Relaxed surfaces of Nd4Se5Te (I-4)

Miller indices refer to the conventional cell with roughly a = 8.9 Å, c = 27.2 Å. A slab's termination, or an adsorbate's site, needn't be the most stable one. Unless it was free, the lattice is the bulk crystal's, which may come from another functional.

A (001) slab (16 Nd, 20 Se and 4 Te atoms), relaxed in r2SCAN+rVV10:
40
Lattice="8.9485 0 0 0 8.9485 0 0 0 28.3024" pbc="T T F"
Se 4.993 1.691 7.83
Se 3.955 7.257 7.83
Nd 2.351 0.713 8.414
Nd 6.597 8.236 8.414
Se 8.456 1.705 8.976
Se 0.492 7.243 8.976
Nd 0 4.474 9.893
Se 2.792 3.811 10.102
Se 6.156 5.138 10.102
Nd 5.455 2.313 10.558
Nd 3.493 6.636 10.558
Se 2.844 0.548 11.168
Se 6.104 8.401 11.168
Nd 0 0 11.672
Se 8.341 2.858 12.341
Se 0.607 6.091 12.341
Nd 2.255 3.43 13.006
Nd 6.693 5.518 13.006
Te 5.157 2.741 13.753
Te 3.792 6.208 13.753
Te 1.734 0.683 14.55
Te 7.215 8.266 14.55
Nd 7.904 2.219 15.297
Nd 1.044 6.73 15.297
Se 1.617 3.867 15.961
Se 7.332 5.082 15.961
Nd 4.474 4.474 16.631
Se 5.022 1.63 17.135
Se 3.926 7.319 17.135
Nd 2.162 0.981 17.744
Nd 6.787 7.967 17.744
Se 8.285 1.682 18.2
Se 0.664 7.266 18.2
Nd 0 4.474 18.409
Se 2.769 3.982 19.327
Se 6.18 4.966 19.327
Nd 5.187 2.123 19.889
Nd 3.762 6.826 19.889
Se 2.783 0.519 20.473
Se 6.166 8.429 20.473
